Relaxed surfaces of Co5Al4Si (P4/mmm)

Miller indices refer to the conventional cell with roughly a = 2.8 Å, c = 14.3 Å. A slab's termination, or an adsorbate's site, needn't be the most stable one. Unless it was free, the lattice is the bulk crystal's, which may come from another functional.

A (110) slab (20 Al, 25 Co and 5 Si atoms, net moment 0.1 μB), relaxed in r2SCAN:
50
Lattice="3.9685 0 0 0 14.1393 0 0 0 21.957" pbc="T T F"
Co 0 0 6.946
Al 1.984 1.453 6.923
Al 1.984 4.349 6.947
Si 1.984 7.07 6.941
Al 1.984 9.79 6.947
Al 1.984 12.686 6.923
Co 0 2.9 6.985
Co 0 11.239 6.985
Co 0 5.83 7.175
Co 0 8.31 7.175
Al 0 1.424 8.94
Al 0 12.716 8.94
Co 1.984 0 8.993
Co 1.984 2.859 9.01
Al 0 4.245 8.969
Si 0 7.07 9.04
Al 0 9.894 8.969
Co 1.984 11.28 9.01
Co 1.984 5.76 9.072
Co 1.984 8.379 9.072
Co 0 0 10.978
Al 1.984 1.415 10.978
Co 0 2.851 10.978
Al 1.984 4.234 10.978
Co 0 5.76 10.978
Si 1.984 7.07 10.978
Co 0 8.379 10.978
Al 1.984 9.905 10.978
Co 0 11.288 10.978
Al 1.984 12.725 10.978
Co 1.984 2.859 12.947
Co 1.984 5.76 12.885
Si 0 7.07 12.917
Co 1.984 8.379 12.885
Co 1.984 11.28 12.947
Co 1.984 0 12.964
Al 0 1.424 13.017
Al 0 4.245 12.988
Al 0 9.894 12.988
Al 0 12.716 13.017
Co 0 5.83 14.782
Co 0 8.31 14.782
Co 0 0 15.011
Al 1.984 1.453 15.034
Co 0 2.9 14.972
Al 1.984 4.349 15.01
Si 1.984 7.07 15.016
Al 1.984 9.79 15.01
Co 0 11.239 14.972
Al 1.984 12.686 15.034

A (110) slab with H2O added as an adsorbate (40 Al, 50 Co, 2 H, 1 O and 10 Si atoms, net moment 1.9 μB), relaxed in r2SCAN with the first 60 atoms held:
103
Lattice="7.937 0 0 0 14.1393 0 0 0 21.957" pbc="T T F"
Co 0 0 5.696
Co 3.968 0 5.696
Al 1.984 1.453 5.673
Al 5.953 1.453 5.673
Co 0 2.9 5.735
Co 3.968 2.9 5.735
Al 1.984 4.349 5.697
Al 5.953 4.349 5.697
Si 1.984 7.07 5.691
Si 5.953 7.07 5.691
Al 1.984 9.79 5.697
Al 5.953 9.79 5.697
Co 0 11.239 5.735
Co 3.968 11.239 5.735
Al 1.984 12.686 5.673
Al 5.953 12.686 5.673
Co 0 5.83 5.925
Co 3.968 5.83 5.925
Co 0 8.31 5.925
Co 3.968 8.31 5.925
Co 1.984 0 7.743
Co 5.953 0 7.743
Al 0 1.424 7.69
Al 3.968 1.424 7.69
Al 0 4.245 7.719
Al 3.968 4.245 7.719
Al 0 9.894 7.719
Al 3.968 9.894 7.719
Al 0 12.716 7.69
Al 3.968 12.716 7.69
Co 1.984 2.859 7.76
Co 5.953 2.859 7.76
Co 1.984 5.76 7.822
Co 5.953 5.76 7.822
Si 0 7.07 7.79
Si 3.968 7.07 7.79
Co 1.984 8.379 7.822
Co 5.953 8.379 7.822
Co 1.984 11.28 7.76
Co 5.953 11.28 7.76
Co 0 0 9.728
Co 3.968 0 9.728
Al 1.984 1.415 9.728
Al 5.953 1.415 9.728
Co 0 2.851 9.728
Co 3.968 2.851 9.728
Al 1.984 4.234 9.728
Al 5.953 4.234 9.728
Co 0 5.76 9.728
Co 3.968 5.76 9.728
Si 1.984 7.07 9.728
Si 5.953 7.07 9.728
Co 0 8.379 9.728
Co 3.968 8.379 9.728
Al 1.984 9.905 9.728
Al 5.953 9.905 9.728
Co 0 11.288 9.728
Co 3.968 11.288 9.728
Al 1.984 12.725 9.728
Al 5.953 12.725 9.728
Co 1.986 5.754 11.641
Co 5.952 5.759 11.629
Co 1.984 8.371 11.645
Co 5.953 8.373 11.643
Co 1.984 0.002 11.709
Co 5.953 0.001 11.71
Co 1.985 2.872 11.712
Co 5.954 2.86 11.686
Al 0.004 4.245 11.736
Al 3.966 4.245 11.736
Si 0.001 7.08 11.679
Si 3.968 7.08 11.68
Al 0 9.895 11.74
Al 3.969 9.895 11.74
Co 1.984 11.285 11.694
Co 5.953 11.286 11.694
Al 0.001 1.419 11.753
Al 3.969 1.419 11.751
Al 0 12.716 11.763
Al 3.969 12.715 11.763
Co 3.975 5.812 13.544
Co 7.932 5.812 13.539
Co 3.969 8.336 13.584
Co 7.936 8.335 13.582
Co 3.974 2.874 13.69
Co 7.922 2.876 13.694
Al 5.952 4.321 13.744
Si 1.983 7.063 13.709
Si 5.954 7.063 13.717
Co 0.001 11.249 13.723
Co 3.968 11.248 13.723
Co 0 0.002 13.752
Co 3.97 0.001 13.751
Al 1.986 1.442 13.768
Al 5.952 1.446 13.78
Al 1.984 9.819 13.755
Al 5.953 9.819 13.755
Al 1.985 12.692 13.78
Al 5.953 12.69 13.781
Al 1.991 4.344 13.897
O 1.893 4.382 15.977
H 0.976 4.19 16.228
H 2.439 3.666 16.337

A (110) slab with H2O added as an adsorbate (40 Al, 50 Co, 2 H, 1 O and 10 Si atoms, net moment 1.7 μB), relaxed in r2SCAN with the first 60 atoms held:
103
Lattice="7.937 0 0 0 14.1393 0 0 0 21.957" pbc="T T F"
Co 0 0 5.696
Co 3.968 0 5.696
Al 1.984 1.453 5.673
Al 5.953 1.453 5.673
Co 0 2.9 5.735
Co 3.968 2.9 5.735
Al 1.984 4.349 5.697
Al 5.953 4.349 5.697
Si 1.984 7.07 5.691
Si 5.953 7.07 5.691
Al 1.984 9.79 5.697
Al 5.953 9.79 5.697
Co 0 11.239 5.735
Co 3.968 11.239 5.735
Al 1.984 12.686 5.673
Al 5.953 12.686 5.673
Co 0 5.83 5.925
Co 3.968 5.83 5.925
Co 0 8.31 5.925
Co 3.968 8.31 5.925
Co 1.984 0 7.743
Co 5.953 0 7.743
Al 0 1.424 7.69
Al 3.968 1.424 7.69
Al 0 4.245 7.719
Al 3.968 4.245 7.719
Al 0 9.894 7.719
Al 3.968 9.894 7.719
Al 0 12.716 7.69
Al 3.968 12.716 7.69
Co 1.984 2.859 7.76
Co 5.953 2.859 7.76
Co 1.984 5.76 7.822
Co 5.953 5.76 7.822
Si 0 7.07 7.79
Si 3.968 7.07 7.79
Co 1.984 8.379 7.822
Co 5.953 8.379 7.822
Co 1.984 11.28 7.76
Co 5.953 11.28 7.76
Co 0 0 9.728
Co 3.968 0 9.728
Al 1.984 1.415 9.728
Al 5.953 1.415 9.728
Co 0 2.851 9.728
Co 3.968 2.851 9.728
Al 1.984 4.234 9.728
Al 5.953 4.234 9.728
Co 0 5.76 9.728
Co 3.968 5.76 9.728
Si 1.984 7.07 9.728
Si 5.953 7.07 9.728
Co 0 8.379 9.728
Co 3.968 8.379 9.728
Al 1.984 9.905 9.728
Al 5.953 9.905 9.728
Co 0 11.288 9.728
Co 3.968 11.288 9.728
Al 1.984 12.725 9.728
Al 5.953 12.725 9.728
Co 1.984 5.769 11.642
Co 5.952 5.769 11.642
Co 1.984 8.38 11.633
Co 5.952 8.38 11.633
Co 1.982 2.861 11.69
Co 5.954 2.859 11.688
Al 3.969 4.249 11.737
Al 7.936 4.251 11.734
Si 0 7.061 11.685
Si 3.968 7.061 11.686
Al 3.969 9.892 11.732
Al 7.936 9.89 11.727
Co 1.982 11.272 11.691
Co 5.954 11.274 11.688
Co 1.978 14.136 11.719
Co 5.958 14.136 11.734
Al 0.002 1.421 11.777
Al 3.966 1.429 11.761
Al 0.001 12.721 11.777
Al 3.966 12.712 11.758
Co -0.001 5.804 13.583
Co 3.968 5.803 13.586
Co 3.968 8.332 13.556
Co 7.936 8.332 13.553
Al 5.939 1.475 13.748
Co 3.97 2.903 13.722
Co 7.934 2.906 13.714
Si 1.983 7.076 13.717
Si 5.953 7.076 13.717
Co 3.97 11.241 13.713
Co 7.934 11.234 13.702
Co 3.944 0 13.768
Al 1.992 1.484 13.758
Al 1.982 4.328 13.757
Al 5.953 4.327 13.759
Al 1.982 9.808 13.751
Al 5.952 9.809 13.752
Al 1.99 12.656 13.76
Al 5.939 12.666 13.751
Co 0.015 0.002 13.876
O 7.713 14.131 16.048
H 0.257 0.757 16.386
H 0.23 13.347 16.379

A (110) slab with NH3 added as an adsorbate (40 Al, 50 Co, 3 H, 1 N and 10 Si atoms, net moment 2 μB), relaxed in r2SCAN with the first 60 atoms held:
104
Lattice="7.937 0 0 0 14.1393 0 0 0 21.957" pbc="T T F"
Co 0 0 5.696
Co 3.968 0 5.696
Al 1.984 1.453 5.673
Al 5.953 1.453 5.673
Co 0 2.9 5.735
Co 3.968 2.9 5.735
Al 1.984 4.349 5.697
Al 5.953 4.349 5.697
Si 1.984 7.07 5.691
Si 5.953 7.07 5.691
Al 1.984 9.79 5.697
Al 5.953 9.79 5.697
Co 0 11.239 5.735
Co 3.968 11.239 5.735
Al 1.984 12.686 5.673
Al 5.953 12.686 5.673
Co 0 5.83 5.925
Co 3.968 5.83 5.925
Co 0 8.31 5.925
Co 3.968 8.31 5.925
Co 1.984 0 7.743
Co 5.953 0 7.743
Al 0 1.424 7.69
Al 3.968 1.424 7.69
Al 0 4.245 7.719
Al 3.968 4.245 7.719
Al 0 9.894 7.719
Al 3.968 9.894 7.719
Al 0 12.716 7.69
Al 3.968 12.716 7.69
Co 1.984 2.859 7.76
Co 5.953 2.859 7.76
Co 1.984 5.76 7.822
Co 5.953 5.76 7.822
Si 0 7.07 7.79
Si 3.968 7.07 7.79
Co 1.984 8.379 7.822
Co 5.953 8.379 7.822
Co 1.984 11.28 7.76
Co 5.953 11.28 7.76
Co 0 0 9.728
Co 3.968 0 9.728
Al 1.984 1.415 9.728
Al 5.953 1.415 9.728
Co 0 2.851 9.728
Co 3.968 2.851 9.728
Al 1.984 4.234 9.728
Al 5.953 4.234 9.728
Co 0 5.76 9.728
Co 3.968 5.76 9.728
Si 1.984 7.07 9.728
Si 5.953 7.07 9.728
Co 0 8.379 9.728
Co 3.968 8.379 9.728
Al 1.984 9.905 9.728
Al 5.953 9.905 9.728
Co 0 11.288 9.728
Co 3.968 11.288 9.728
Al 1.984 12.725 9.728
Al 5.953 12.725 9.728
Co 1.984 5.752 11.643
Co 5.952 5.761 11.627
Co 1.984 8.371 11.645
Co 5.953 8.374 11.644
Co 1.984 0.002 11.709
Co 5.953 0 11.71
Co 1.984 2.874 11.718
Co 5.953 2.859 11.683
Al 0.003 4.244 11.737
Al 3.966 4.244 11.737
Si 0.001 7.081 11.675
Si 3.968 7.081 11.676
Al 0 9.896 11.739
Al 3.969 9.896 11.739
Co 1.984 11.285 11.694
Co 5.953 11.286 11.694
Al 0 1.418 11.751
Al 3.968 1.418 11.751
Al 0 12.715 11.763
Al 3.968 12.715 11.763
Co 3.976 5.817 13.536
Co 7.929 5.818 13.535
Co 3.97 8.335 13.58
Co 7.936 8.335 13.58
Co 3.986 2.871 13.691
Co 7.919 2.87 13.691
Al 5.953 4.325 13.735
Si 1.985 7.066 13.698
Si 5.953 7.064 13.719
Co 0 11.248 13.724
Co 3.968 11.248 13.723
Co 0 -0.001 13.752
Co 3.97 -0.001 13.752
Al 1.985 1.438 13.766
Al 5.953 1.439 13.778
Al 1.984 9.819 13.753
Al 5.953 9.819 13.755
Al 1.985 12.692 13.78
Al 5.953 12.689 13.781
Al 1.984 4.341 13.932
N 1.97 4.409 16.029
H 1.389 3.665 16.409
H 2.91 4.301 16.403
H 1.596 5.297 16.354

A (110) slab with NH3 added as an adsorbate (40 Al, 50 Co, 3 H, 1 N and 10 Si atoms, net moment 1.7 μB), relaxed in r2SCAN with the first 60 atoms held:
104
Lattice="7.937 0 0 0 14.1393 0 0 0 21.957" pbc="T T F"
Co 0 0 5.696
Co 3.968 0 5.696
Al 1.984 1.453 5.673
Al 5.953 1.453 5.673
Co 0 2.9 5.735
Co 3.968 2.9 5.735
Al 1.984 4.349 5.697
Al 5.953 4.349 5.697
Si 1.984 7.07 5.691
Si 5.953 7.07 5.691
Al 1.984 9.79 5.697
Al 5.953 9.79 5.697
Co 0 11.239 5.735
Co 3.968 11.239 5.735
Al 1.984 12.686 5.673
Al 5.953 12.686 5.673
Co 0 5.83 5.925
Co 3.968 5.83 5.925
Co 0 8.31 5.925
Co 3.968 8.31 5.925
Co 1.984 0 7.743
Co 5.953 0 7.743
Al 0 1.424 7.69
Al 3.968 1.424 7.69
Al 0 4.245 7.719
Al 3.968 4.245 7.719
Al 0 9.894 7.719
Al 3.968 9.894 7.719
Al 0 12.716 7.69
Al 3.968 12.716 7.69
Co 1.984 2.859 7.76
Co 5.953 2.859 7.76
Co 1.984 5.76 7.822
Co 5.953 5.76 7.822
Si 0 7.07 7.79
Si 3.968 7.07 7.79
Co 1.984 8.379 7.822
Co 5.953 8.379 7.822
Co 1.984 11.28 7.76
Co 5.953 11.28 7.76
Co 0 0 9.728
Co 3.968 0 9.728
Al 1.984 1.415 9.728
Al 5.953 1.415 9.728
Co 0 2.851 9.728
Co 3.968 2.851 9.728
Al 1.984 4.234 9.728
Al 5.953 4.234 9.728
Co 0 5.76 9.728
Co 3.968 5.76 9.728
Si 1.984 7.07 9.728
Si 5.953 7.07 9.728
Co 0 8.379 9.728
Co 3.968 8.379 9.728
Al 1.984 9.905 9.728
Al 5.953 9.905 9.728
Co 0 11.288 9.728
Co 3.968 11.288 9.728
Al 1.984 12.725 9.728
Al 5.953 12.725 9.728
Co 1.977 5.764 11.637
Co 5.96 5.764 11.637
Co 1.977 8.375 11.637
Co 5.96 8.375 11.637
Co 1.968 0 11.73
Co 5.966 0 11.73
Co 1.983 2.865 11.69
Co 5.953 2.866 11.689
Al 3.968 4.246 11.736
Al 0 4.252 11.731
Si 0 7.07 11.685
Si 3.968 7.07 11.668
Al 0 9.887 11.731
Al 3.968 9.893 11.736
Co 1.983 11.274 11.69
Co 5.953 11.273 11.689
Al -0.001 1.426 11.777
Al 3.968 1.429 11.759
Al -0.001 12.713 11.777
Al 3.968 12.71 11.759
Co 3.968 5.823 13.53
Co 3.968 8.316 13.53
Co 0 5.823 13.555
Co 0 8.316 13.555
Al 1.989 1.469 13.738
Al 5.947 1.475 13.735
Co 0.001 2.916 13.703
Co 3.968 2.894 13.719
Co 0.001 11.223 13.703
Co 3.968 11.245 13.719
Al 1.989 12.67 13.738
Al 5.947 12.665 13.735
Co 3.97 0 13.756
Al 1.988 4.347 13.766
Al 5.949 4.348 13.765
Si 1.988 7.07 13.756
Si 5.949 7.07 13.756
Al 1.988 9.792 13.766
Al 5.949 9.792 13.765
Co 7.933 0 13.884
N 7.875 0 15.934
H 6.924 0 16.285
H 0.397 0.821 16.31
H 0.397 13.318 16.31

A (110) slab (20 Al, 25 Co and 5 Si atoms, net moment 4.1 μB), relaxed in RPBE:
50
Lattice="4.0303 0 0 0 14.4081 0 0 0 22.0806" pbc="T T F"
Al 0 1.464 6.898
Al 0 4.4 6.926
Si 0 7.204 6.929
Al 0 10.008 6.926
Al 0 12.944 6.898
Co 2.015 0 7.014
Co 2.015 2.94 7.032
Co 2.015 11.468 7.032
Co 2.015 5.931 7.167
Co 2.015 8.477 7.167
Co 0 0 9.031
Al 2.015 1.448 8.981
Co 0 2.913 9.04
Al 2.015 4.331 9.001
Al 2.015 10.078 9.001
Co 0 11.495 9.04
Al 2.015 12.96 8.981
Co 0 5.878 9.104
Si 2.015 7.204 9.059
Co 0 8.53 9.104
Co 2.015 0 11.04
Al 0 1.442 11.04
Co 2.015 2.904 11.04
Al 0 4.317 11.04
Co 2.015 5.873 11.04
Si 0 7.204 11.04
Co 2.015 8.535 11.04
Al 0 10.091 11.04
Co 2.015 11.504 11.04
Al 0 12.967 11.04
Co 0 0 13.049
Co 0 2.913 13.041
Co 0 5.878 12.977
Si 2.015 7.204 13.022
Co 0 8.53 12.977
Co 0 11.495 13.041
Al 2.015 1.448 13.1
Al 2.015 4.331 13.079
Al 2.015 10.078 13.079
Al 2.015 12.96 13.1
Co 2.015 5.931 14.913
Co 2.015 8.477 14.913
Co 2.015 2.94 15.049
Co 2.015 11.468 15.049
Co 2.015 0 15.066
Al 0 1.464 15.183
Al 0 4.4 15.155
Si 0 7.204 15.152
Al 0 10.008 15.155
Al 0 12.944 15.183

A (110) slab with C added as an adsorbate (40 Al, 1 C, 50 Co and 10 Si atoms, net moment 5.8 μB), relaxed in RPBE with the first 60 atoms held:
101
Lattice="8.0606 0 0 0 14.4081 0 0 0 22.0806" pbc="T T F"
Al 0 1.464 5.648
Al 4.03 1.464 5.648
Al 0 12.944 5.648
Al 4.03 12.944 5.648
Al 0 4.4 5.676
Al 4.03 4.4 5.676
Si 0 7.204 5.679
Si 4.03 7.204 5.679
Al 0 10.008 5.676
Al 4.03 10.008 5.676
Co 2.015 0 5.764
Co 6.045 0 5.764
Co 2.015 2.94 5.782
Co 6.045 2.94 5.782
Co 2.015 11.468 5.782
Co 6.045 11.468 5.782
Co 2.015 5.931 5.917
Co 6.045 5.931 5.917
Co 2.015 8.477 5.917
Co 6.045 8.477 5.917
Al 2.015 1.448 7.731
Al 6.045 1.448 7.731
Al 2.015 12.96 7.731
Al 6.045 12.96 7.731
Co 0 0 7.781
Co 4.03 0 7.781
Co 0 2.913 7.79
Co 4.03 2.913 7.79
Al 2.015 4.331 7.751
Al 6.045 4.331 7.751
Si 2.015 7.204 7.809
Si 6.045 7.204 7.809
Al 2.015 10.078 7.751
Al 6.045 10.078 7.751
Co 0 11.495 7.79
Co 4.03 11.495 7.79
Co 0 5.878 7.854
Co 4.03 5.878 7.854
Co 0 8.53 7.854
Co 4.03 8.53 7.854
Co 2.015 0 9.79
Co 6.045 0 9.79
Al 0 1.442 9.79
Al 4.03 1.442 9.79
Co 2.015 2.904 9.79
Co 6.045 2.904 9.79
Al 0 4.317 9.79
Al 4.03 4.317 9.79
Co 2.015 5.873 9.79
Co 6.045 5.873 9.79
Si 0 7.204 9.79
Si 4.03 7.204 9.79
Co 2.015 8.535 9.79
Co 6.045 8.535 9.79
Al 0 10.091 9.79
Al 4.03 10.091 9.79
Co 2.015 11.504 9.79
Co 6.045 11.504 9.79
Al 0 12.967 9.79
Al 4.03 12.967 9.79
Co 4.039 5.892 11.723
Co 8.052 5.892 11.723
Co 4.031 8.533 11.723
Co 8.06 8.533 11.723
Al 6.046 1.449 11.833
Co 0.018 2.931 11.816
Co 4.013 2.931 11.816
Al 6.045 4.339 11.827
Al 2.015 4.383 11.783
Si 2.015 7.216 11.769
Si 6.045 7.216 11.763
Al 2.015 10.067 11.816
Al 6.045 10.068 11.812
Co 4.038 11.481 11.788
Co 8.053 11.481 11.788
Al 2.015 12.909 11.8
Al 6.045 12.949 11.846
Co 0.017 14.39 11.825
Co 4.014 14.39 11.825
Al 2.015 1.448 11.899
Co 2.015 5.954 13.653
Co 6.045 5.958 13.658
Co 2.015 8.497 13.657
Co 6.045 8.493 13.656
Co 6.046 0 13.789
Co 6.046 2.934 13.778
Co 2.015 3.173 13.83
Co 2.015 11.443 13.771
Co 6.045 11.427 13.781
Co 2.015 14.162 13.839
Al 4.077 1.46 13.946
Al 8.015 1.46 13.946
Al 4.077 4.455 13.936
Al 8.014 4.455 13.936
Si 0.007 7.223 13.893
Si 4.024 7.223 13.893
Al 0.008 10.001 13.92
Al 4.022 10.001 13.92
Al 4.082 12.885 13.968
Al 8.009 12.885 13.968
C 2.017 1.464 14.251

A (110) slab with O added as an adsorbate (40 Al, 50 Co, 1 O and 10 Si atoms, net moment 7.8 μB), relaxed in RPBE with the first 60 atoms held:
101
Lattice="8.0606 0 0 0 14.4081 0 0 0 22.0806" pbc="T T F"
Al 0 1.464 5.648
Al 4.03 1.464 5.648
Al 0 12.944 5.648
Al 4.03 12.944 5.648
Al 0 4.4 5.676
Al 4.03 4.4 5.676
Si 0 7.204 5.679
Si 4.03 7.204 5.679
Al 0 10.008 5.676
Al 4.03 10.008 5.676
Co 2.015 0 5.764
Co 6.045 0 5.764
Co 2.015 2.94 5.782
Co 6.045 2.94 5.782
Co 2.015 11.468 5.782
Co 6.045 11.468 5.782
Co 2.015 5.931 5.917
Co 6.045 5.931 5.917
Co 2.015 8.477 5.917
Co 6.045 8.477 5.917
Al 2.015 1.448 7.731
Al 6.045 1.448 7.731
Al 2.015 12.96 7.731
Al 6.045 12.96 7.731
Co 0 0 7.781
Co 4.03 0 7.781
Co 0 2.913 7.79
Co 4.03 2.913 7.79
Al 2.015 4.331 7.751
Al 6.045 4.331 7.751
Si 2.015 7.204 7.809
Si 6.045 7.204 7.809
Al 2.015 10.078 7.751
Al 6.045 10.078 7.751
Co 0 11.495 7.79
Co 4.03 11.495 7.79
Co 0 5.878 7.854
Co 4.03 5.878 7.854
Co 0 8.53 7.854
Co 4.03 8.53 7.854
Co 2.015 0 9.79
Co 6.045 0 9.79
Al 0 1.442 9.79
Al 4.03 1.442 9.79
Co 2.015 2.904 9.79
Co 6.045 2.904 9.79
Al 0 4.317 9.79
Al 4.03 4.317 9.79
Co 2.015 5.873 9.79
Co 6.045 5.873 9.79
Si 0 7.204 9.79
Si 4.03 7.204 9.79
Co 2.015 8.535 9.79
Co 6.045 8.535 9.79
Al 0 10.091 9.79
Al 4.03 10.091 9.79
Co 2.015 11.504 9.79
Co 6.045 11.504 9.79
Al 0 12.967 9.79
Al 4.03 12.967 9.79
Co 0 5.883 11.73
Co 4.03 5.882 11.726
Co 0 8.53 11.73
Co 4.03 8.533 11.726
Al 2.011 1.443 11.848
Al 6.049 1.443 11.848
Co 0 2.911 11.778
Co 4.03 2.912 11.825
Al 2.011 4.333 11.827
Al 6.05 4.333 11.827
Si 2.017 7.215 11.762
Si 6.044 7.215 11.762
Al 2.015 10.079 11.826
Al 6.046 10.079 11.826
Co 0 11.496 11.794
Co 4.03 11.493 11.788
Al 2.015 12.95 11.838
Al 6.046 12.95 11.838
Co 0 14.406 11.809
Co 4.03 14.403 11.799
Co 2.016 5.951 13.645
Co 6.044 5.951 13.645
Co 2.014 8.488 13.66
Co 6.046 8.488 13.66
Co 2.034 2.934 13.795
Co 6.027 2.934 13.795
Co 2.017 11.466 13.795
Co 6.044 11.466 13.795
Co 2.018 14.374 13.792
Co 6.043 14.374 13.792
Al 4.03 1.44 13.918
Al 4.03 4.419 13.895
Al 0 4.487 13.934
Si 0 7.224 13.916
Si 4.03 7.219 13.896
Al 0 10.013 13.915
Al 4.03 10.007 13.907
Al 4.03 12.927 13.936
Al 0 1.379 13.988
Al 0 12.924 13.962
O 0 2.954 14.92

A (110) slab with O added as an adsorbate (40 Al, 50 Co, 1 O and 10 Si atoms, net moment 7.3 μB), relaxed in RPBE with the first 60 atoms held:
101
Lattice="8.0606 0 0 0 14.4081 0 0 0 22.0806" pbc="T T F"
Al 0 1.464 5.648
Al 4.03 1.464 5.648
Al 0 12.944 5.648
Al 4.03 12.944 5.648
Al 0 4.4 5.676
Al 4.03 4.4 5.676
Si 0 7.204 5.679
Si 4.03 7.204 5.679
Al 0 10.008 5.676
Al 4.03 10.008 5.676
Co 2.015 0 5.764
Co 6.045 0 5.764
Co 2.015 2.94 5.782
Co 6.045 2.94 5.782
Co 2.015 11.468 5.782
Co 6.045 11.468 5.782
Co 2.015 5.931 5.917
Co 6.045 5.931 5.917
Co 2.015 8.477 5.917
Co 6.045 8.477 5.917
Al 2.015 1.448 7.731
Al 6.045 1.448 7.731
Al 2.015 12.96 7.731
Al 6.045 12.96 7.731
Co 0 0 7.781
Co 4.03 0 7.781
Co 0 2.913 7.79
Co 4.03 2.913 7.79
Al 2.015 4.331 7.751
Al 6.045 4.331 7.751
Si 2.015 7.204 7.809
Si 6.045 7.204 7.809
Al 2.015 10.078 7.751
Al 6.045 10.078 7.751
Co 0 11.495 7.79
Co 4.03 11.495 7.79
Co 0 5.878 7.854
Co 4.03 5.878 7.854
Co 0 8.53 7.854
Co 4.03 8.53 7.854
Co 2.015 0 9.79
Co 6.045 0 9.79
Al 0 1.442 9.79
Al 4.03 1.442 9.79
Co 2.015 2.904 9.79
Co 6.045 2.904 9.79
Al 0 4.317 9.79
Al 4.03 4.317 9.79
Co 2.015 5.873 9.79
Co 6.045 5.873 9.79
Si 0 7.204 9.79
Si 4.03 7.204 9.79
Co 2.015 8.535 9.79
Co 6.045 8.535 9.79
Al 0 10.091 9.79
Al 4.03 10.091 9.79
Co 2.015 11.504 9.79
Co 6.045 11.504 9.79
Al 0 12.967 9.79
Al 4.03 12.967 9.79
Co 0.001 5.879 11.729
Co 4.033 5.88 11.726
Co 0.001 8.529 11.729
Co 4.033 8.529 11.726
Co 0.004 0 11.806
Co 4.017 0 11.814
Al 6.049 1.449 11.845
Al 2.016 1.454 11.842
Co 0.004 2.908 11.806
Co 4.034 2.923 11.788
Al 2.016 4.342 11.812
Al 6.051 4.333 11.824
Si 2.018 7.204 11.77
Si 6.046 7.204 11.768
Al 2.016 10.066 11.812
Al 6.051 10.076 11.824
Co 0.004 11.501 11.806
Co 4.034 11.486 11.787
Al 2.016 12.954 11.843
Al 6.049 12.96 11.845
Co 2.02 5.93 13.659
Co 6.05 5.931 13.659
Co 2.02 8.479 13.659
Co 6.05 8.477 13.659
Co 2.061 0.001 13.802
Co 5.973 0 13.794
Co 6.058 2.945 13.791
Co 2.019 2.98 13.763
Co 2.018 11.429 13.764
Co 6.058 11.463 13.791
Al 4.026 1.499 13.906
Al 0.001 4.411 13.928
Al 4.04 4.41 13.907
Si 0.006 7.205 13.899
Si 4.033 7.204 13.896
Al 0.001 9.997 13.928
Al 4.04 9.998 13.907
Al 4.026 12.909 13.906
Al 8.054 1.501 14.009
Al 8.053 12.909 14.008
O 0.447 0 14.984

A (110) slab with O added as an adsorbate (40 Al, 50 Co, 1 O and 10 Si atoms, net moment 7.5 μB), relaxed in RPBE with the first 60 atoms held:
101
Lattice="8.0606 0 0 0 14.4081 0 0 0 22.0806" pbc="T T F"
Al 0 1.464 5.648
Al 4.03 1.464 5.648
Al 0 12.944 5.648
Al 4.03 12.944 5.648
Al 0 4.4 5.676
Al 4.03 4.4 5.676
Si 0 7.204 5.679
Si 4.03 7.204 5.679
Al 0 10.008 5.676
Al 4.03 10.008 5.676
Co 2.015 0 5.764
Co 6.045 0 5.764
Co 2.015 2.94 5.782
Co 6.045 2.94 5.782
Co 2.015 11.468 5.782
Co 6.045 11.468 5.782
Co 2.015 5.931 5.917
Co 6.045 5.931 5.917
Co 2.015 8.477 5.917
Co 6.045 8.477 5.917
Al 2.015 1.448 7.731
Al 6.045 1.448 7.731
Al 2.015 12.96 7.731
Al 6.045 12.96 7.731
Co 0 0 7.781
Co 4.03 0 7.781
Co 0 2.913 7.79
Co 4.03 2.913 7.79
Al 2.015 4.331 7.751
Al 6.045 4.331 7.751
Si 2.015 7.204 7.809
Si 6.045 7.204 7.809
Al 2.015 10.078 7.751
Al 6.045 10.078 7.751
Co 0 11.495 7.79
Co 4.03 11.495 7.79
Co 0 5.878 7.854
Co 4.03 5.878 7.854
Co 0 8.53 7.854
Co 4.03 8.53 7.854
Co 2.015 0 9.79
Co 6.045 0 9.79
Al 0 1.442 9.79
Al 4.03 1.442 9.79
Co 2.015 2.904 9.79
Co 6.045 2.904 9.79
Al 0 4.317 9.79
Al 4.03 4.317 9.79
Co 2.015 5.873 9.79
Co 6.045 5.873 9.79
Si 0 7.204 9.79
Si 4.03 7.204 9.79
Co 2.015 8.535 9.79
Co 6.045 8.535 9.79
Al 0 10.091 9.79
Al 4.03 10.091 9.79
Co 2.015 11.504 9.79
Co 6.045 11.504 9.79
Al 0 12.967 9.79
Al 4.03 12.967 9.79
Co 0.009 5.876 11.73
Co 4.028 5.881 11.728
Co 0.003 8.529 11.729
Co 4.033 8.531 11.728
Co 0.009 0.018 11.834
Al 2.024 1.449 11.809
Al 6.047 1.447 11.826
Co 0.007 2.897 11.823
Co 4.026 2.925 11.796
Al 2.015 4.319 11.847
Al 6.05 4.347 11.8
Si 2.019 7.206 11.77
Si 6.047 7.204 11.773
Al 2.018 10.076 11.827
Al 6.049 10.078 11.827
Co 0.01 11.5 11.793
Co 4.028 11.493 11.791
Al 6.05 12.944 11.816
Co 4.024 14.395 11.806
Al 2.015 12.97 11.868
Co 2.017 5.932 13.662
Co 6.051 5.925 13.66
Co 2.019 8.478 13.663
Co 6.051 8.48 13.661
Co 6.052 3.006 13.753
Co 2.017 11.463 13.8
Co 6.05 11.484 13.784
Co 6.052 14.329 13.762
Co 2.097 0.129 13.871
Al 4.191 1.461 13.879
Co 2.102 2.821 13.854
Al 0.017 4.398 13.904
Al 4.033 4.408 13.908
Si 0.003 7.205 13.902
Si 4.037 7.204 13.898
Al 4.042 10.011 13.907
Al 8.059 10.013 13.91
Al 0.021 12.945 13.939
Al 4.026 12.939 13.94
Al 7.872 1.461 14.048
O 1.315 1.477 15.019
